Relaxed structures from a DFT study of H2 adsorbed on Ru(0001) precovered with 1.9 PhEt per nm²

They can include metastable forms and reference structures, such as a clean host or a free molecule. Learned potentials proposed many of the starting structures, and made any amorphous part.

A slab (C24H32Ru100), relaxed in rev-vdW-DF2 with the first 50 atoms held:
156
Lattice="13.5531 0 0 -6.7765 11.7373 0 0 0 25" pbc="T T F"
Ru 0 1.565 6
Ru 2.711 1.565 6
Ru 5.421 1.565 6
Ru 8.132 1.565 6
Ru 10.842 1.565 6
Ru -1.355 3.912 6
Ru 1.355 3.912 6
Ru 4.066 3.912 6
Ru 6.777 3.912 6
Ru 9.487 3.912 6
Ru -2.711 6.26 6
Ru 0 6.26 6
Ru 2.711 6.26 6
Ru 5.421 6.26 6
Ru 8.132 6.26 6
Ru -4.066 8.607 6
Ru -1.355 8.607 6
Ru 1.355 8.607 6
Ru 4.066 8.607 6
Ru 6.776 8.607 6
Ru -5.421 10.955 6
Ru -2.711 10.955 6
Ru 0 10.955 6
Ru 2.711 10.955 6
Ru 5.421 10.955 6
Ru 1.355 0.782 8.138
Ru 4.066 0.782 8.138
Ru 6.777 0.782 8.138
Ru 9.487 0.782 8.138
Ru 12.198 0.782 8.138
Ru 0 3.13 8.138
Ru 2.711 3.13 8.138
Ru 5.421 3.13 8.138
Ru 8.132 3.13 8.138
Ru 10.843 3.13 8.138
Ru -1.355 5.477 8.138
Ru 1.355 5.477 8.138
Ru 4.066 5.477 8.138
Ru 6.777 5.477 8.138
Ru 9.487 5.477 8.138
Ru -2.711 7.825 8.138
Ru 0 7.825 8.138
Ru 2.711 7.825 8.138
Ru 5.421 7.825 8.138
Ru 8.132 7.825 8.138
Ru -4.066 10.172 8.138
Ru -1.355 10.172 8.138
Ru 1.355 10.172 8.138
Ru 4.066 10.172 8.138
Ru 6.777 10.172 8.138
Ru 9.485 3.912 10.243
Ru 2.709 6.265 10.246
Ru -5.421 10.954 10.243
Ru -0.007 1.568 10.261
Ru 2.711 1.554 10.289
Ru 5.424 1.564 10.277
Ru 8.135 1.57 10.275
Ru 10.834 1.57 10.288
Ru -1.35 3.917 10.262
Ru 1.356 3.904 10.259
Ru 4.06 3.908 10.276
Ru 6.778 3.912 10.266
Ru -2.703 6.256 10.278
Ru 0.011 6.261 10.29
Ru 5.416 6.264 10.29
Ru 8.135 6.254 10.292
Ru -4.067 8.609 10.267
Ru -1.356 8.61 10.276
Ru 1.361 8.603 10.279
Ru 4.061 8.603 10.271
Ru 6.785 8.611 10.289
Ru -2.717 10.953 10.276
Ru -0.003 10.958 10.285
Ru 2.708 10.952 10.278
Ru 5.418 10.958 10.279
Ru 6.747 0.757 12.33
Ru 12.187 0.789 12.329
Ru 0.001 3.129 12.311
Ru 2.71 3.115 12.329
Ru 5.396 3.095 12.318
Ru -1.335 5.486 12.332
Ru 6.778 5.488 12.337
Ru -2.663 7.821 12.319
Ru -0.037 7.849 12.345
Ru 5.443 7.814 12.342
Ru 8.122 7.813 12.34
Ru -1.315 10.161 12.329
Ru 1.345 10.212 12.332
Ru 4.046 10.21 12.325
Ru 9.494 0.739 12.35
Ru 1.347 0.814 12.373
Ru 4.107 0.803 12.353
Ru 8.082 3.104 12.427
Ru 10.875 3.12 12.371
Ru 1.339 5.452 12.375
Ru 4.092 5.456 12.364
Ru 9.5 5.506 12.374
Ru -4.015 10.137 12.432
Ru 6.747 10.162 12.369
Ru 2.702 7.885 12.459
C 9.393 2.408 14.425
C 8.137 4.524 14.44
C 4.009 7.045 14.403
C -5.269 9.469 14.436
C -4.05 11.605 14.425
C 1.48 0.606 14.514
C 10.65 3.127 14.516
C 10.618 4.565 14.506
C 2.67 4.959 14.5
C 9.373 5.283 14.521
C 3.96 5.597 14.504
C 1.461 5.733 14.516
C 1.561 7.185 14.471
C 7.013 10.167 14.513
C -6.531 11.605 14.5
C 8.117 3.081 14.562
C 2.827 7.867 14.604
C -4.004 10.163 14.565
H 3.647 0.415 14.697
H 9.414 1.338 14.695
H 7.215 5.057 14.73
H 4.973 7.513 14.676
H 8.276 8.404 14.725
H 12.882 0.387 14.808
H 2.62 3.907 14.807
H -2.03 5.106 14.809
H 0.654 7.74 14.751
H 1.201 10.232 14.776
H 11.517 2.619 14.947
H 4.808 5.069 14.947
H 0.559 5.293 14.949
H 3.722 9.803 14.881
H 6.926 1.343 14.972
H 1.493 1.607 14.951
H 6.031 2.862 15.019
H 9.346 6.281 14.964
H -2.784 8.457 15.024
H 6.161 9.651 14.963
H -1.908 9.988 14.989
C 6.996 2.398 15.308
C -2.861 9.524 15.316
C 2.997 9.145 15.411
C 1.728 9.932 15.706
H 1.019 9.352 16.318
H 1.968 10.858 16.251
H 3.477 8.869 16.371
C 7.185 2.458 16.829
C -3.019 9.655 16.836
H 8.124 1.966 17.127
H -3.052 10.714 17.137
H 7.225 3.5 17.182
H -3.95 9.179 17.181
H 6.357 1.952 17.348
H -2.177 9.179 17.361
H -1.392 3.329 18.707
H -1.189 2.61 18.77
